Relaxed point defects in CaPdRhSi (Cmcm)

Each is one defect in a periodic cell, named by the atoms that it adds and removes. Nearby atoms may have rearranged, and its site needn't be the most stable one. Unless it was free, the lattice is the bulk crystal's, which may come from another functional.

One interstitial He atom (Ca12HePd12Rh12Si12), relaxed in r2SCAN with the lattice free:
49
Lattice="-4.0729 0.0153 8.175 2.0381 -8.8274 -4.1031 8.1412 0.0131 8.1727" pbc="T T T"
Pd 4.068 -7.983 -1.035
Rh 2.042 -4.419 -1.019
Ca 2.068 -7.032 1.037
Rh 0.004 -4.403 1.022
Rh 4.07 -4.419 1.026
Si 2.042 -3.194 1.015
Pd -0.005 -7.958 3.039
Pd 4.075 -7.975 3.083
Pd 8.144 -7.967 3.059
Si 0.008 -5.618 3.067
Si 4.066 -5.633 3.077
Rh 2.038 -4.408 3.066
Rh 6.104 -4.424 3.071
Ca 0.031 -1.793 3.052
Ca 4.04 -1.795 3.055
Ca -2.02 -7.029 5.096
Ca 2.018 -7.042 5.099
Ca 6.109 -7.049 5.12
Rh 0.005 -4.405 5.111
Rh 4.066 -4.408 5.111
Rh 8.143 -4.391 5.113
Si -2.025 -3.187 5.117
Si 2.036 -3.186 5.113
Si 6.096 -3.192 5.112
Pd -1.878 -0.861 5.131
Pd 2.04 -0.844 5.127
Pd 3.919 -7.95 7.137
Pd 8.298 -7.948 7.124
Ca 8.14 -1.765 7.146
Si -0.001 -5.626 7.154
Si 4.06 -5.624 7.151
Si 8.153 -5.621 7.153
Rh 2.03 -4.407 7.157
Rh 6.106 -4.421 7.153
Ca 0.018 -1.77 7.168
Ca 4.054 -1.783 7.172
Ca 2.004 -7.018 9.215
Ca 6.103 -6.901 9.234
Rh 4.069 -4.404 9.198
Si 2.027 -3.194 9.201
Si 6.108 -3.187 9.186
Pd 2.039 -0.853 9.228
Pd -2.04 -0.837 9.184
Pd 6.105 -0.846 9.207
Rh 6.107 -4.394 11.242
Ca 4.073 -1.895 11.205
Si 4.068 -5.611 11.255
He 4.068 0.007 12.288
Pd 1.872 -0.85 13.317
